Relaxed structures from a DFT study of HCl adsorbed on Ir(111)

They can include metastable forms and reference structures, such as a clean host or a free molecule. Learned potentials proposed many of the starting structures, and made any amorphous part.

A slab (ClHIr96), relaxed in rev-vdW-DF2 with the first 64 atoms held:
98
Lattice="10.9144 0 0 -5.4572 9.4522 0 0 0 27.5" pbc="T T F"
Ir 1.364 0.788 6
Ir 4.093 0.788 6
Ir 6.822 0.788 6
Ir 9.55 0.788 6
Ir 0 3.151 6
Ir 2.729 3.151 6
Ir 5.457 3.151 6
Ir 8.186 3.151 6
Ir -1.364 5.514 6
Ir 1.364 5.514 6
Ir 4.093 5.514 6
Ir 6.822 5.514 6
Ir -2.729 7.877 6
Ir 0 7.877 6
Ir 2.729 7.877 6
Ir 5.457 7.877 6
Ir 0 0 8.228
Ir 2.729 0 8.228
Ir 5.457 0 8.228
Ir 8.186 0 8.228
Ir -1.364 2.363 8.228
Ir 1.364 2.363 8.228
Ir 4.093 2.363 8.228
Ir 6.822 2.363 8.228
Ir -2.729 4.726 8.228
Ir 0 4.726 8.228
Ir 2.729 4.726 8.228
Ir 5.457 4.726 8.228
Ir -4.093 7.089 8.228
Ir -1.364 7.089 8.228
Ir 1.364 7.089 8.228
Ir 4.093 7.089 8.228
Ir 0 1.575 10.456
Ir 2.729 1.575 10.456
Ir 5.457 1.575 10.456
Ir 8.186 1.575 10.456
Ir -1.364 3.938 10.456
Ir 1.364 3.938 10.456
Ir 4.093 3.938 10.456
Ir 6.822 3.938 10.456
Ir -2.729 6.301 10.456
Ir 0 6.301 10.456
Ir 2.729 6.301 10.456
Ir 5.457 6.301 10.456
Ir -4.093 8.665 10.456
Ir -1.364 8.665 10.456
Ir 1.364 8.665 10.456
Ir 4.093 8.665 10.456
Ir 1.364 0.788 12.684
Ir 4.093 0.788 12.684
Ir 6.822 0.788 12.684
Ir 9.55 0.788 12.684
Ir 0 3.151 12.684
Ir 2.729 3.151 12.684
Ir 5.457 3.151 12.684
Ir 8.186 3.151 12.684
Ir -1.364 5.514 12.684
Ir 1.364 5.514 12.684
Ir 4.093 5.514 12.684
Ir 6.822 5.514 12.684
Ir -2.729 7.877 12.684
Ir 0 7.877 12.684
Ir 2.729 7.877 12.684
Ir 5.457 7.877 12.684
Ir -1.36 2.361 14.902
Ir 1.369 2.361 14.902
Ir 4.097 2.361 14.902
Ir 6.826 2.361 14.903
Ir -2.724 4.724 14.903
Ir 0.004 4.724 14.902
Ir 2.733 4.724 14.904
Ir 5.461 4.724 14.902
Ir -4.089 7.087 14.903
Ir -1.36 7.087 14.903
Ir 1.368 7.087 14.902
Ir 4.097 7.086 14.902
Ir -5.453 9.45 14.903
Ir -2.724 9.45 14.902
Ir 0.004 9.45 14.903
Ir 2.733 9.45 14.902
Ir 0.013 1.568 17.084
Ir 2.742 1.566 17.084
Ir 5.47 1.568 17.084
Ir 8.199 1.568 17.084
Ir -1.351 3.93 17.084
Ir 1.374 3.929 17.086
Ir 4.11 3.929 17.086
Ir 6.835 3.931 17.084
Ir -2.716 6.294 17.085
Ir 0.012 6.295 17.084
Ir 2.741 6.298 17.086
Ir 5.472 6.295 17.084
Ir -4.08 8.657 17.084
Ir -1.351 8.657 17.085
Ir 1.378 8.657 17.084
Ir 4.106 8.657 17.084
H 2.746 4.716 19.362
Cl 2.758 4.733 20.675

A slab (ClHIr96), relaxed in rev-vdW-DF2 with the first 64 atoms held:
98
Lattice="10.9144 0 0 -5.4572 9.4522 0 0 0 27.5" pbc="T T F"
Ir 1.364 0.788 6
Ir 4.093 0.788 6
Ir 6.822 0.788 6
Ir 9.55 0.788 6
Ir 0 3.151 6
Ir 2.729 3.151 6
Ir 5.457 3.151 6
Ir 8.186 3.151 6
Ir -1.364 5.514 6
Ir 1.364 5.514 6
Ir 4.093 5.514 6
Ir 6.822 5.514 6
Ir -2.729 7.877 6
Ir 0 7.877 6
Ir 2.729 7.877 6
Ir 5.457 7.877 6
Ir 0 0 8.228
Ir 2.729 0 8.228
Ir 5.457 0 8.228
Ir 8.186 0 8.228
Ir -1.364 2.363 8.228
Ir 1.364 2.363 8.228
Ir 4.093 2.363 8.228
Ir 6.822 2.363 8.228
Ir -2.729 4.726 8.228
Ir 0 4.726 8.228
Ir 2.729 4.726 8.228
Ir 5.457 4.726 8.228
Ir -4.093 7.089 8.228
Ir -1.364 7.089 8.228
Ir 1.364 7.089 8.228
Ir 4.093 7.089 8.228
Ir 0 1.575 10.456
Ir 2.729 1.575 10.456
Ir 5.457 1.575 10.456
Ir 8.186 1.575 10.456
Ir -1.364 3.938 10.456
Ir 1.364 3.938 10.456
Ir 4.093 3.938 10.456
Ir 6.822 3.938 10.456
Ir -2.729 6.301 10.456
Ir 0 6.301 10.456
Ir 2.729 6.301 10.456
Ir 5.457 6.301 10.456
Ir -4.093 8.665 10.456
Ir -1.364 8.665 10.456
Ir 1.364 8.665 10.456
Ir 4.093 8.665 10.456
Ir 1.364 0.788 12.684
Ir 4.093 0.788 12.684
Ir 6.822 0.788 12.684
Ir 9.55 0.788 12.684
Ir 0 3.151 12.684
Ir 2.729 3.151 12.684
Ir 5.457 3.151 12.684
Ir 8.186 3.151 12.684
Ir -1.364 5.514 12.684
Ir 1.364 5.514 12.684
Ir 4.093 5.514 12.684
Ir 6.822 5.514 12.684
Ir -2.729 7.877 12.684
Ir 0 7.877 12.684
Ir 2.729 7.877 12.684
Ir 5.457 7.877 12.684
Ir -1.36 2.36 14.901
Ir 1.367 2.361 14.899
Ir 4.097 2.358 14.9
Ir 6.826 2.359 14.898
Ir -2.723 4.724 14.897
Ir 0.004 4.724 14.899
Ir 2.734 4.725 14.901
Ir 5.461 4.725 14.902
Ir -4.086 7.088 14.9
Ir -1.36 7.094 14.918
Ir 1.367 7.088 14.902
Ir 4.097 7.086 14.901
Ir -2.721 9.447 14.916
Ir -0.002 9.447 14.918
Ir 2.733 9.45 14.899
Ir -5.454 9.451 14.898
Ir 0.011 1.569 17.084
Ir 2.736 1.585 17.08
Ir 5.476 1.583 17.078
Ir 8.199 1.569 17.083
Ir -1.352 3.931 17.083
Ir 1.377 3.93 17.082
Ir 4.107 3.932 17.084
Ir 6.835 3.931 17.083
Ir -2.727 6.282 17.078
Ir 0.024 6.279 17.08
Ir 2.742 6.294 17.085
Ir 5.47 6.293 17.084
Ir -4.098 8.654 17.082
Ir -1.347 8.655 17.135
Ir 1.396 8.656 17.082
Ir 4.107 8.657 17.082
Cl -1.389 8.669 19.774
H -2.652 8.989 19.834

A slab (ClHIr96), relaxed in rev-vdW-DF2 with the first 64 atoms held:
98
Lattice="10.9144 0 0 -5.4572 9.4522 0 0 0 27.5" pbc="T T F"
Ir 1.364 0.788 6
Ir 4.093 0.788 6
Ir 6.822 0.788 6
Ir 9.55 0.788 6
Ir 0 3.151 6
Ir 2.729 3.151 6
Ir 5.457 3.151 6
Ir 8.186 3.151 6
Ir -1.364 5.514 6
Ir 1.364 5.514 6
Ir 4.093 5.514 6
Ir 6.822 5.514 6
Ir -2.729 7.877 6
Ir 0 7.877 6
Ir 2.729 7.877 6
Ir 5.457 7.877 6
Ir 0 0 8.228
Ir 2.729 0 8.228
Ir 5.457 0 8.228
Ir 8.186 0 8.228
Ir -1.364 2.363 8.228
Ir 1.364 2.363 8.228
Ir 4.093 2.363 8.228
Ir 6.822 2.363 8.228
Ir -2.729 4.726 8.228
Ir 0 4.726 8.228
Ir 2.729 4.726 8.228
Ir 5.457 4.726 8.228
Ir -4.093 7.089 8.228
Ir -1.364 7.089 8.228
Ir 1.364 7.089 8.228
Ir 4.093 7.089 8.228
Ir 0 1.575 10.456
Ir 2.729 1.575 10.456
Ir 5.457 1.575 10.456
Ir 8.186 1.575 10.456
Ir -1.364 3.938 10.456
Ir 1.364 3.938 10.456
Ir 4.093 3.938 10.456
Ir 6.822 3.938 10.456
Ir -2.729 6.301 10.456
Ir 0 6.301 10.456
Ir 2.729 6.301 10.456
Ir 5.457 6.301 10.456
Ir -4.093 8.665 10.456
Ir -1.364 8.665 10.456
Ir 1.364 8.665 10.456
Ir 4.093 8.665 10.456
Ir 1.364 0.788 12.684
Ir 4.093 0.788 12.684
Ir 6.822 0.788 12.684
Ir 9.55 0.788 12.684
Ir 0 3.151 12.684
Ir 2.729 3.151 12.684
Ir 5.457 3.151 12.684
Ir 8.186 3.151 12.684
Ir -1.364 5.514 12.684
Ir 1.364 5.514 12.684
Ir 4.093 5.514 12.684
Ir 6.822 5.514 12.684
Ir -2.729 7.877 12.684
Ir 0 7.877 12.684
Ir 2.729 7.877 12.684
Ir 5.457 7.877 12.684
Ir -1.361 2.361 14.902
Ir 1.369 2.36 14.902
Ir 4.097 2.361 14.903
Ir 6.825 2.361 14.903
Ir -2.725 4.724 14.903
Ir 0.004 4.724 14.902
Ir 2.733 4.724 14.903
Ir 5.461 4.724 14.903
Ir -4.089 7.087 14.902
Ir -1.36 7.087 14.903
Ir 1.368 7.087 14.903
Ir 4.097 7.087 14.902
Ir -5.453 9.45 14.904
Ir 0.004 9.45 14.903
Ir -2.725 9.45 14.902
Ir 2.732 9.45 14.902
Ir 0.012 1.572 17.086
Ir 2.743 1.569 17.084
Ir 5.47 1.568 17.085
Ir 8.197 1.569 17.084
Ir -1.351 3.931 17.084
Ir 1.377 3.931 17.085
Ir 4.106 3.931 17.085
Ir 6.834 3.931 17.085
Ir -2.716 6.294 17.084
Ir 0.013 6.294 17.084
Ir 2.741 6.294 17.085
Ir 5.47 6.293 17.084
Ir -4.077 8.655 17.086
Ir -1.351 8.657 17.084
Ir 1.377 8.657 17.084
Ir 4.102 8.655 17.086
H 0.029 0.017 19.366
Cl 0.12 0.032 20.675

A slab (ClHIr96), relaxed in rev-vdW-DF2 with the first 64 atoms held:
98
Lattice="10.9144 0 0 -5.4572 9.4522 0 0 0 27.5" pbc="T T F"
Ir 1.364 0.788 6
Ir 4.093 0.788 6
Ir 6.822 0.788 6
Ir 9.55 0.788 6
Ir 0 3.151 6
Ir 2.729 3.151 6
Ir 5.457 3.151 6
Ir 8.186 3.151 6
Ir -1.364 5.514 6
Ir 1.364 5.514 6
Ir 4.093 5.514 6
Ir 6.822 5.514 6
Ir -2.729 7.877 6
Ir 0 7.877 6
Ir 2.729 7.877 6
Ir 5.457 7.877 6
Ir 0 0 8.228
Ir 2.729 0 8.228
Ir 5.457 0 8.228
Ir 8.186 0 8.228
Ir -1.364 2.363 8.228
Ir 1.364 2.363 8.228
Ir 4.093 2.363 8.228
Ir 6.822 2.363 8.228
Ir -2.729 4.726 8.228
Ir 0 4.726 8.228
Ir 2.729 4.726 8.228
Ir 5.457 4.726 8.228
Ir -4.093 7.089 8.228
Ir -1.364 7.089 8.228
Ir 1.364 7.089 8.228
Ir 4.093 7.089 8.228
Ir 0 1.575 10.456
Ir 2.729 1.575 10.456
Ir 5.457 1.575 10.456
Ir 8.186 1.575 10.456
Ir -1.364 3.938 10.456
Ir 1.364 3.938 10.456
Ir 4.093 3.938 10.456
Ir 6.822 3.938 10.456
Ir -2.729 6.301 10.456
Ir 0 6.301 10.456
Ir 2.729 6.301 10.456
Ir 5.457 6.301 10.456
Ir -4.093 8.665 10.456
Ir -1.364 8.665 10.456
Ir 1.364 8.665 10.456
Ir 4.093 8.665 10.456
Ir 1.364 0.788 12.684
Ir 4.093 0.788 12.684
Ir 6.822 0.788 12.684
Ir 9.55 0.788 12.684
Ir 0 3.151 12.684
Ir 2.729 3.151 12.684
Ir 5.457 3.151 12.684
Ir 8.186 3.151 12.684
Ir -1.364 5.514 12.684
Ir 1.364 5.514 12.684
Ir 4.093 5.514 12.684
Ir 6.822 5.514 12.684
Ir -2.729 7.877 12.684
Ir 0 7.877 12.684
Ir 2.729 7.877 12.684
Ir 5.457 7.877 12.684
Ir -1.358 2.361 14.9
Ir 1.369 2.367 14.918
Ir 4.095 2.363 14.902
Ir 6.825 2.359 14.901
Ir -2.724 4.724 14.9
Ir 0.01 4.721 14.918
Ir 2.729 4.722 14.917
Ir 5.461 4.724 14.898
Ir -4.09 7.087 14.901
Ir -1.361 7.087 14.899
Ir 1.369 7.084 14.899
Ir 4.098 7.086 14.895
Ir -2.725 9.45 14.898
Ir 2.732 9.45 14.902
Ir -5.452 9.45 14.899
Ir 0.005 9.45 14.902
Ir 0.002 1.556 17.081
Ir 2.751 1.553 17.08
Ir 5.47 1.568 17.085
Ir 8.197 1.567 17.084
Ir -1.37 3.928 17.08
Ir 1.374 3.929 17.135
Ir 4.123 3.929 17.079
Ir 6.833 3.932 17.082
Ir -2.718 6.295 17.083
Ir 0.006 6.311 17.08
Ir 2.746 6.311 17.082
Ir 5.47 6.295 17.083
Ir -4.08 8.657 17.083
Ir -1.352 8.657 17.082
Ir 1.377 8.658 17.085
Ir 4.105 8.657 17.083
Cl 1.406 3.974 19.773
H 2.049 5.11 19.809
